Relaxed structures: Pm-3m PdCu3(100) on R-3m MgCN2(01-12)

6 cells of PdCu3(100) on 5 of MgCN2(01-12), with [012] along [4-3-11]; the film is strained by +3.0% and −1.1% in the plane and −1.1% along its normal. The learned potential PET-MAD placed the film on the substrate, for up to three pairs of terminations. DFT then relaxed up to 6 Å on each side of the interface, with the rest of the substrate held and the rest of the film rigid, and the same atoms of each slab alone.

The interface (35 C, 72 Cu, 35 Mg, 70 N and 24 Pd atoms), relaxed in r2SCAN+rVV10:
236
Lattice="-6.4857 5.0642 0 -3.2429 -10.1284 0 0 0 44.8" pbc="T T F"
N -4.866 -7.65 6.819
N -8.109 -2.586 6.819
N -4.866 -2.586 6.819
N -1.623 -2.585 6.819
N -4.866 2.479 6.819
C -4.864 -8.814 7.145
C -8.107 -3.75 7.145
C -4.864 -3.75 7.145
C -1.621 -3.75 7.145
C -4.864 1.314 7.145
Mg -6.487 -6.347 7.259
Mg -3.244 -6.347 7.259
Mg -6.487 -1.283 7.259
Mg -3.244 -1.283 7.259
Mg -6.487 3.781 7.259
N -8.108 -4.931 7.513
N -4.865 -4.931 7.513
N -1.622 -4.931 7.513
N -4.865 0.133 7.513
N -1.622 0.133 7.513
N -6.487 -6.572 9.391
N -3.244 -6.572 9.391
N -6.487 -1.508 9.391
N -3.244 -1.508 9.391
N -6.487 3.556 9.391
C -3.244 -7.718 9.804
Mg -8.108 -5.183 9.754
Mg -4.866 -5.183 9.754
C -6.487 -2.653 9.804
C -3.244 -2.653 9.804
Mg -8.108 -0.119 9.754
Mg -4.866 -0.119 9.754
Mg -1.623 -0.119 9.754
C -6.487 2.411 9.804
C -3.244 2.411 9.804
N -3.243 -8.866 10.217
N -6.486 -3.801 10.217
N -3.243 -3.801 10.217
N -6.486 1.263 10.217
N -3.243 1.263 10.217
N -8.107 -5.547 11.936
N -4.864 -5.547 11.936
N -8.107 -0.482 11.936
N -4.864 -0.482 11.936
N -1.621 -0.482 11.936
Mg -3.243 -9.217 12.389
C -4.864 -6.685 12.389
Mg -6.486 -4.153 12.389
Mg -3.243 -4.153 12.389
C -8.107 -1.621 12.389
C -4.864 -1.621 12.389
C -1.621 -1.621 12.389
Mg -6.486 0.911 12.389
Mg -3.243 0.911 12.389
C -4.864 3.443 12.389
N -4.864 -7.824 12.842
N -8.107 -2.76 12.842
N -4.864 -2.76 12.842
N -1.621 -2.76 12.842
N -4.864 2.304 12.842
N -3.243 -9.572 14.545
N -6.486 -4.508 14.545
N -3.243 -4.508 14.545
N -6.486 0.556 14.545
N -3.243 0.556 14.545
Mg -4.864 -8.179 14.998
C -6.486 -5.647 14.998
C -3.243 -5.647 14.998
Mg -8.107 -3.115 14.998
Mg -4.864 -3.115 14.998
Mg -1.621 -3.115 14.998
C -6.486 -0.583 14.998
C -3.243 -0.583 14.998
Mg -4.864 1.949 14.998
C -6.486 4.481 14.998
N -6.486 -6.786 15.451
N -3.243 -6.786 15.451
N -6.486 -1.721 15.451
N -3.243 -1.721 15.451
N -6.486 3.343 15.451
N -4.864 -8.534 17.155
N -8.107 -3.47 17.155
N -4.864 -3.47 17.155
N -1.621 -3.47 17.155
N -4.864 1.594 17.155
Mg -6.486 -7.141 17.608
Mg -3.243 -7.141 17.608
C -8.107 -4.609 17.608
C -4.864 -4.609 17.608
C -1.621 -4.609 17.608
Mg -6.486 -2.077 17.608
Mg -3.243 -2.077 17.608
C -4.864 0.455 17.608
C -1.621 0.456 17.608
Mg -6.486 2.988 17.608
N -8.107 -5.747 18.061
N -4.864 -5.747 18.061
N -8.107 -0.683 18.061
N -4.864 -0.683 18.061
N -1.621 -0.683 18.061
N -6.483 -7.491 19.779
N -3.245 -7.492 19.777
N -6.492 -2.43 19.775
N -3.243 -2.42 19.77
N -6.484 2.625 19.78
C -3.23 -8.635 20.212
Mg -8.104 -6.106 20.227
Mg -4.863 -6.089 20.227
C -6.493 -3.567 20.225
C -3.236 -3.558 20.214
Mg -8.112 -1.038 20.221
Mg -4.874 -1.048 20.23
Mg -1.62 -1.022 20.218
C -6.49 1.487 20.225
C -3.259 1.494 20.212
N -3.215 -9.777 20.646
N -3.277 0.351 20.645
N -6.493 -4.704 20.674
N -3.23 -4.697 20.659
N -6.495 0.347 20.672
N -4.854 -6.374 22.39
N -8.121 -1.367 22.424
N -4.874 -1.411 22.43
N -1.623 -1.335 22.383
N -4.864 3.684 22.437
C -4.856 -7.557 22.736
Mg -3.233 -10.073 22.82
Mg -6.478 -5.066 22.836
Mg -3.24 -5.019 22.81
C -1.631 -2.483 22.809
Mg -6.515 0.018 22.823
Mg -3.255 0.046 22.798
C -8.083 -2.516 22.851
C -4.864 -2.548 22.898
C -4.903 2.529 22.852
N -4.857 -8.722 23.064
N -8.052 -3.663 23.284
N -4.854 -3.698 23.333
N -1.634 -3.627 23.253
N -4.937 1.373 23.26
Cu -4.927 -4.532 25.313
Cu -7.468 -3.817 25.334
Cu -1.62 -3.18 25.327
Cu -5.558 1.237 25.342
Cu -3.378 -8.035 25.488
Cu -5.761 -7.118 25.527
Cu -4.06 -1.983 25.521
Cu -6.552 -1.196 25.539
Cu -4.942 3.85 25.491
Cu -2.523 -5.576 25.551
Cu -0.872 -0.454 25.557
Cu -3.217 0.397 25.582
Cu -4.128 -6.305 27.236
Pd -6.526 -5.389 27.175
Pd -3.303 -3.785 27.198
Cu -5.732 -2.927 27.189
Pd -8.17 -2.17 27.229
Cu -7.357 0.41 27.245
Pd -6.55 2.864 27.172
Cu -8.988 -4.661 27.255
Cu -2.47 -1.299 27.272
Pd -4.923 -0.379 27.264
Pd -1.669 1.29 27.291
Cu -4.098 2.149 27.251
Cu -5.739 -7.129 29.038
Cu -2.494 -5.489 29.027
Cu -4.921 -4.625 29.031
Cu -7.346 -3.802 29.047
Cu -1.677 -2.965 29.038
Cu -4.119 -2.112 29.036
Cu -6.552 -1.273 29.037
Cu -0.857 -0.451 29.035
Cu -4.92 3.806 29.01
Cu -3.295 -8.006 29.06
Cu -3.297 0.427 29.054
Cu -5.733 1.278 29.054
Cu -4.111 -6.327 30.835
Pd -6.543 -5.483 30.835
Cu -8.975 -4.639 30.835
Pd -3.3 -3.795 30.835
Cu -5.732 -2.951 30.835
Pd -8.164 -2.107 30.835
Cu -2.489 -1.263 30.835
Pd -4.922 -0.419 30.835
Cu -7.354 0.425 30.835
Pd -1.679 1.269 30.835
Cu -4.111 2.113 30.835
Pd -6.543 2.957 30.835
Cu -3.3 -8.015 32.648
Cu -5.732 -7.171 32.648
Cu -2.489 -5.483 32.648
Cu -4.922 -4.639 32.648
Cu -7.354 -3.795 32.648
Cu -1.679 -2.951 32.648
Cu -4.111 -2.107 32.648
Cu -6.543 -1.263 32.648
Cu -0.868 -0.419 32.648
Cu -3.3 0.425 32.648
Cu -5.732 1.269 32.648
Cu -4.922 3.801 32.648
Cu -4.111 -6.327 34.428
Pd -6.542 -5.484 34.432
Cu -8.975 -4.639 34.428
Pd -3.299 -3.796 34.432
Cu -5.732 -2.951 34.428
Pd -8.163 -2.108 34.432
Cu -2.49 -1.263 34.428
Pd -4.92 -0.42 34.432
Cu -7.354 0.425 34.428
Pd -1.678 1.268 34.432
Cu -4.111 2.113 34.428
Pd -6.542 2.957 34.432
Cu -3.299 -8.017 36.237
Cu -5.729 -7.17 36.231
Cu -2.486 -5.482 36.231
Cu -4.921 -4.641 36.237
Cu -7.35 -3.794 36.231
Cu -1.678 -2.953 36.237
Cu -4.107 -2.106 36.231
Cu -6.542 -1.265 36.237
Cu -0.864 -0.418 36.231
Cu -3.299 0.423 36.237
Cu -5.729 1.27 36.231
Cu -4.921 3.799 36.237
Cu -4.108 -6.329 37.892
Cu -8.973 -4.641 37.892
Cu -5.73 -2.953 37.892
Cu -2.487 -1.265 37.892
Cu -7.351 0.423 37.892
Cu -4.108 2.111 37.892
Pd -6.542 -5.485 38.052
Pd -3.299 -3.797 38.052
Pd -8.163 -2.109 38.052
Pd -4.92 -0.421 38.052
Pd -1.678 1.267 38.052
Pd -6.542 2.955 38.052

The strained slab of Pm-3m PdCu3(100) alone (72 Cu and 24 Pd atoms), relaxed in r2SCAN+rVV10:
96
Lattice="-6.4857 5.0642 0 -3.2429 -10.1284 0 0 0 25.6" pbc="T T F"
Cu -3.316 -8.046 6.522
Cu -5.75 -7.207 6.538
Cu -2.506 -5.515 6.54
Cu -4.939 -4.674 6.522
Cu -7.369 -3.827 6.541
Cu -1.7 -2.98 6.522
Cu -4.13 -2.146 6.539
Cu -6.561 -1.299 6.521
Cu -0.881 -0.449 6.538
Cu -3.314 0.387 6.52
Cu -5.752 1.238 6.538
Cu -4.938 3.766 6.522
Cu -4.128 -6.361 8.276
Pd -6.559 -5.517 8.277
Cu -8.992 -4.67 8.279
Pd -3.318 -3.828 8.277
Cu -5.749 -2.983 8.281
Pd -8.181 -2.138 8.279
Cu -2.508 -1.295 8.274
Pd -4.939 -0.453 8.273
Cu -7.37 0.393 8.274
Pd -1.696 1.236 8.274
Cu -4.129 2.08 8.275
Pd -6.561 2.926 8.276
Cu -3.318 -8.046 10.081
Cu -5.75 -7.204 10.081
Cu -2.506 -5.514 10.082
Cu -4.939 -4.671 10.082
Cu -7.373 -3.828 10.081
Cu -1.695 -2.983 10.08
Cu -4.128 -2.138 10.082
Cu -6.557 -1.292 10.079
Cu -0.887 -0.451 10.081
Cu -3.318 0.395 10.079
Cu -5.75 1.237 10.079
Cu -4.939 3.768 10.079
Cu -4.127 -6.358 11.863
Pd -6.559 -5.514 11.863
Cu -8.991 -4.67 11.863
Pd -3.316 -3.826 11.863
Cu -5.748 -2.982 11.863
Pd -8.18 -2.138 11.863
Cu -2.505 -1.294 11.863
Pd -4.937 -0.45 11.863
Cu -7.369 0.394 11.863
Pd -1.694 1.238 11.863
Cu -4.127 2.082 11.863
Pd -6.559 2.926 11.863
Cu -3.316 -8.046 13.676
Cu -5.748 -7.202 13.676
Cu -2.505 -5.514 13.676
Cu -4.937 -4.67 13.676
Cu -7.369 -3.826 13.676
Cu -1.694 -2.982 13.676
Cu -4.126 -2.138 13.676
Cu -6.559 -1.294 13.676
Cu -0.884 -0.45 13.676
Cu -3.316 0.394 13.676
Cu -5.748 1.238 13.676
Cu -4.937 3.77 13.676
Cu -4.127 -6.358 15.457
Pd -6.558 -5.515 15.461
Cu -8.991 -4.67 15.457
Pd -3.315 -3.826 15.461
Cu -5.748 -2.982 15.457
Pd -8.179 -2.138 15.461
Cu -2.505 -1.294 15.457
Pd -4.936 -0.45 15.461
Cu -7.37 0.394 15.457
Pd -1.693 1.238 15.461
Cu -4.127 2.082 15.457
Pd -6.558 2.926 15.461
Cu -3.315 -8.048 17.266
Cu -5.744 -7.201 17.259
Cu -2.501 -5.513 17.259
Cu -4.936 -4.672 17.266
Cu -7.366 -3.825 17.259
Cu -1.693 -2.984 17.266
Cu -4.123 -2.137 17.259
Cu -6.558 -1.296 17.266
Cu -0.88 -0.448 17.259
Cu -3.315 0.392 17.266
Cu -5.744 1.24 17.259
Cu -4.936 3.768 17.266
Cu -4.124 -6.36 18.921
Cu -8.988 -4.672 18.921
Cu -5.745 -2.984 18.921
Cu -2.503 -1.296 18.921
Cu -7.367 0.392 18.921
Cu -4.124 2.08 18.921
Pd -6.558 -5.516 19.08
Pd -3.315 -3.828 19.08
Pd -8.179 -2.139 19.08
Pd -4.936 -0.451 19.08
Pd -1.693 1.237 19.08
Pd -6.558 2.925 19.08

The interface (35 C, 72 Cu, 35 Mg, 70 N and 24 Pd atoms), relaxed in r2SCAN+rVV10:
236
Lattice="-6.4857 5.0642 0 -3.2429 -10.1284 0 0 0 44.8" pbc="T T F"
N -4.866 -7.65 6.836
N -8.109 -2.586 6.836
N -4.866 -2.586 6.836
N -1.623 -2.585 6.836
N -4.866 2.479 6.836
C -4.864 -8.814 7.162
C -8.107 -3.75 7.162
C -4.864 -3.75 7.162
C -1.621 -3.75 7.162
C -4.864 1.314 7.162
Mg -6.487 -6.347 7.276
Mg -3.244 -6.347 7.276
Mg -6.487 -1.283 7.276
Mg -3.244 -1.283 7.276
Mg -6.487 3.781 7.276
N -8.108 -4.931 7.53
N -4.865 -4.931 7.53
N -1.622 -4.931 7.53
N -4.865 0.133 7.53
N -1.622 0.133 7.53
N -6.487 -6.572 9.408
N -3.244 -6.572 9.408
N -6.487 -1.508 9.408
N -3.244 -1.508 9.408
N -6.487 3.556 9.408
C -3.244 -7.718 9.822
Mg -8.108 -5.183 9.771
Mg -4.866 -5.183 9.771
C -6.487 -2.653 9.822
C -3.244 -2.653 9.822
Mg -8.108 -0.119 9.771
Mg -4.866 -0.119 9.771
Mg -1.623 -0.119 9.771
C -6.487 2.411 9.822
C -3.244 2.411 9.822
N -3.243 -8.866 10.234
N -6.486 -3.801 10.234
N -3.243 -3.801 10.234
N -6.486 1.263 10.234
N -3.243 1.263 10.234
N -8.107 -5.547 11.953
N -4.864 -5.547 11.953
N -8.107 -0.482 11.953
N -4.864 -0.482 11.953
N -1.621 -0.482 11.953
Mg -3.243 -9.217 12.406
C -4.864 -6.685 12.406
Mg -6.486 -4.153 12.406
Mg -3.243 -4.153 12.406
C -8.107 -1.621 12.406
C -4.864 -1.621 12.406
C -1.621 -1.621 12.406
Mg -6.486 0.911 12.406
Mg -3.243 0.911 12.406
C -4.864 3.443 12.406
N -4.864 -7.824 12.859
N -8.107 -2.76 12.859
N -4.864 -2.76 12.859
N -1.621 -2.76 12.859
N -4.864 2.304 12.859
N -3.243 -9.572 14.563
N -6.486 -4.508 14.563
N -3.243 -4.508 14.563
N -6.486 0.556 14.563
N -3.243 0.556 14.563
Mg -4.864 -8.179 15.016
C -6.486 -5.647 15.016
C -3.243 -5.647 15.016
Mg -8.107 -3.115 15.016
Mg -4.864 -3.115 15.016
Mg -1.621 -3.115 15.016
C -6.486 -0.583 15.016
C -3.243 -0.583 15.016
Mg -4.864 1.949 15.016
C -6.486 4.481 15.016
N -6.486 -6.786 15.469
N -3.243 -6.786 15.469
N -6.486 -1.721 15.469
N -3.243 -1.721 15.469
N -6.486 3.343 15.469
N -4.864 -8.534 17.172
N -8.107 -3.47 17.172
N -4.864 -3.47 17.172
N -1.621 -3.47 17.172
N -4.864 1.594 17.172
Mg -6.486 -7.141 17.625
Mg -3.243 -7.141 17.625
C -8.107 -4.609 17.625
C -4.864 -4.609 17.625
C -1.621 -4.609 17.625
Mg -6.486 -2.077 17.625
Mg -3.243 -2.077 17.625
C -4.864 0.455 17.625
C -1.621 0.456 17.625
Mg -6.486 2.988 17.625
N -8.107 -5.747 18.078
N -4.864 -5.747 18.078
N -8.107 -0.683 18.078
N -4.864 -0.683 18.078
N -1.621 -0.683 18.078
N -6.483 -7.501 19.795
N -3.248 -7.487 19.791
N -6.484 -2.426 19.795
N -3.246 -2.421 19.799
N -6.484 2.642 19.791
C -3.245 -8.631 20.224
Mg -8.097 -6.092 20.232
Mg -4.87 -6.109 20.242
C -6.472 -3.568 20.234
C -3.26 -3.565 20.233
Mg -8.11 -1.026 20.231
Mg -4.867 -1.029 20.247
Mg -1.622 -1.036 20.248
C -6.483 1.501 20.228
C -3.243 1.489 20.245
N -3.241 -9.774 20.655
N -6.462 -4.709 20.673
N -3.272 -4.707 20.666
N -6.483 0.359 20.666
N -3.244 0.353 20.695
N -1.61 -1.374 22.441
N -8.123 -1.326 22.38
N -4.844 3.738 22.401
N -4.877 -6.442 22.479
N -4.878 -1.357 22.467
Mg -9.691 -5.033 22.799
Mg -3.272 -5.048 22.808
C -8.085 -2.48 22.798
Mg -6.51 0.062 22.831
C -4.871 2.58 22.812
C -4.845 -7.605 22.877
Mg -6.482 -5.021 22.85
C -4.872 -2.505 22.892
C -1.647 -2.53 22.856
Mg -3.233 0.04 22.868
N -4.82 -8.769 23.247
N -1.679 -3.688 23.245
N -8.059 -3.639 23.182
N -4.888 1.425 23.205
N -4.865 -3.659 23.312
Pd -2.313 -4.495 25.39
Cu -4.845 -3.695 25.406
Pd -7.374 -2.857 25.403
Pd -0.854 0.609 25.41
Pd -5.702 2.158 25.428
Pd -5.713 -6.197 25.497
Pd -4.036 -1.069 25.503
Cu -3.264 -6.965 25.647
Cu -8.152 -5.396 25.602
Cu -1.618 -1.919 25.622
Cu -6.467 -0.361 25.717
Cu -3.265 1.412 25.683
Cu -4.04 -5.27 27.232
Cu -6.486 -4.496 27.25
Cu -3.263 -2.839 27.239
Cu -5.691 -2.084 27.242
Cu -4.862 -7.865 27.314
Cu -8.942 -3.678 27.269
Cu -8.126 -1.145 27.292
Cu -2.423 -0.282 27.304
Cu -4.875 0.558 27.337
Cu -7.293 1.432 27.304
Cu -4.094 3.097 27.287
Cu -6.498 3.94 27.258
Cu -3.253 -7.026 29.086
Pd -5.679 -6.179 29.072
Cu -8.113 -5.35 29.082
Pd -2.437 -4.499 29.079
Cu -4.872 -3.668 29.09
Pd -7.312 -2.831 29.08
Cu -1.637 -1.97 29.087
Pd -4.072 -1.153 29.075
Cu -6.498 -0.303 29.078
Pd -0.813 0.559 29.089
Cu -3.249 1.406 29.096
Pd -5.687 2.255 29.099
Cu -4.874 -7.883 30.88
Cu -4.063 -5.351 30.88
Cu -6.495 -4.507 30.88
Cu -8.927 -3.663 30.88
Cu -3.252 -2.819 30.88
Cu -5.685 -1.975 30.88
Cu -8.117 -1.131 30.88
Cu -2.442 -0.287 30.88
Cu -4.874 0.557 30.88
Cu -7.306 1.401 30.88
Cu -4.063 3.09 30.88
Cu -6.495 3.934 30.88
Cu -3.252 -7.039 32.693
Pd -5.685 -6.195 32.693
Cu -8.117 -5.351 32.693
Pd -2.442 -4.507 32.693
Cu -4.874 -3.663 32.693
Pd -7.306 -2.819 32.693
Cu -1.631 -1.975 32.693
Pd -4.063 -1.131 32.693
Cu -6.495 -0.287 32.693
Pd -0.82 0.557 32.693
Cu -3.252 1.401 32.693
Pd -5.685 2.245 32.693
Cu -4.879 -7.885 34.475
Cu -4.064 -5.352 34.476
Cu -6.501 -4.509 34.475
Cu -8.928 -3.664 34.476
Cu -3.258 -2.821 34.475
Cu -5.685 -1.976 34.476
Cu -8.122 -1.133 34.475
Cu -2.442 -0.288 34.476
Cu -4.879 0.555 34.475
Cu -7.306 1.401 34.476
Cu -4.064 3.089 34.476
Cu -6.501 3.931 34.475
Cu -3.254 -7.041 36.275
Pd -5.686 -6.196 36.282
Cu -8.118 -5.353 36.275
Pd -2.443 -4.508 36.282
Cu -4.876 -3.665 36.275
Pd -7.308 -2.82 36.282
Cu -1.633 -1.977 36.275
Pd -4.065 -1.132 36.282
Cu -6.497 -0.289 36.275
Pd -0.822 0.556 36.282
Cu -3.254 1.399 36.275
Pd -5.686 2.244 36.282
Cu -4.875 -7.885 38.017
Cu -4.064 -5.355 38.034
Cu -6.497 -4.509 38.017
Cu -8.928 -3.667 38.034
Cu -3.254 -2.821 38.017
Cu -5.685 -1.979 38.034
Cu -8.118 -1.133 38.017
Cu -2.442 -0.291 38.034
Cu -4.875 0.555 38.017
Cu -7.306 1.398 38.034
Cu -4.064 3.086 38.034
Cu -6.497 3.931 38.017

The strained slab of Pm-3m PdCu3(100) alone (72 Cu and 24 Pd atoms), relaxed in r2SCAN+rVV10:
96
Lattice="-6.4857 5.0642 0 -3.2429 -10.1284 0 0 0 25.6" pbc="T T F"
Pd -5.686 -6.198 6.523
Pd -2.443 -4.507 6.524
Pd -7.309 -2.82 6.522
Pd -4.064 -1.132 6.523
Pd -0.821 0.557 6.521
Pd -5.688 2.245 6.521
Cu -3.255 -7.04 6.688
Cu -8.118 -5.352 6.685
Cu -4.878 -3.666 6.686
Cu -1.632 -1.976 6.685
Cu -6.497 -0.288 6.684
Cu -3.256 1.398 6.683
Cu -4.88 -7.887 8.344
Cu -4.065 -5.352 8.336
Cu -6.498 -4.508 8.345
Cu -8.929 -3.664 8.337
Cu -3.255 -2.819 8.345
Cu -5.685 -1.976 8.336
Cu -8.117 -1.131 8.344
Cu -2.441 -0.286 8.337
Cu -4.876 0.557 8.344
Cu -7.305 1.402 8.337
Cu -4.065 3.085 8.336
Cu -6.496 3.934 8.344
Cu -3.254 -7.039 10.145
Pd -5.686 -6.196 10.14
Cu -8.119 -5.352 10.147
Pd -2.442 -4.507 10.14
Cu -4.875 -3.664 10.147
Pd -7.306 -2.818 10.14
Cu -1.631 -1.974 10.146
Pd -4.064 -1.131 10.14
Cu -6.496 -0.287 10.146
Pd -0.822 0.557 10.141
Cu -3.255 1.4 10.147
Pd -5.685 2.245 10.142
Cu -4.875 -7.883 11.925
Cu -4.064 -5.351 11.925
Cu -6.496 -4.507 11.925
Cu -8.928 -3.663 11.925
Cu -3.253 -2.819 11.925
Cu -5.686 -1.975 11.925
Cu -8.118 -1.131 11.925
Cu -2.443 -0.287 11.925
Cu -4.875 0.557 11.925
Cu -7.307 1.401 11.925
Cu -4.064 3.089 11.925
Cu -6.496 3.933 11.925
Cu -3.253 -7.039 13.739
Pd -5.686 -6.195 13.739
Cu -8.118 -5.351 13.739
Pd -2.443 -4.507 13.739
Cu -4.875 -3.663 13.739
Pd -7.307 -2.819 13.739
Cu -1.632 -1.975 13.739
Pd -4.064 -1.131 13.739
Cu -6.496 -0.287 13.739
Pd -0.821 0.557 13.739
Cu -3.253 1.401 13.739
Pd -5.686 2.245 13.739
Cu -4.88 -7.886 15.521
Cu -4.065 -5.352 15.522
Cu -6.502 -4.509 15.521
Cu -8.929 -3.664 15.522
Cu -3.259 -2.821 15.521
Cu -5.686 -1.976 15.522
Cu -8.123 -1.133 15.521
Cu -2.443 -0.288 15.522
Cu -4.88 0.555 15.521
Cu -7.308 1.4 15.522
Cu -4.065 3.088 15.522
Cu -6.502 3.931 15.521
Cu -3.255 -7.042 17.321
Pd -5.687 -6.196 17.328
Cu -8.12 -5.354 17.321
Pd -2.444 -4.508 17.328
Cu -4.877 -3.666 17.321
Pd -7.309 -2.82 17.328
Cu -1.634 -1.977 17.321
Pd -4.066 -1.132 17.328
Cu -6.498 -0.289 17.321
Pd -0.823 0.556 17.328
Cu -3.255 1.399 17.321
Pd -5.687 2.244 17.328
Cu -4.876 -7.885 19.062
Cu -4.064 -5.355 19.079
Cu -6.498 -4.509 19.062
Cu -8.929 -3.667 19.079
Cu -3.255 -2.821 19.062
Cu -5.686 -1.979 19.079
Cu -8.119 -1.133 19.062
Cu -2.443 -0.291 19.079
Cu -4.876 0.555 19.062
Cu -7.307 1.397 19.079
Cu -4.064 3.085 19.079
Cu -6.498 3.931 19.062
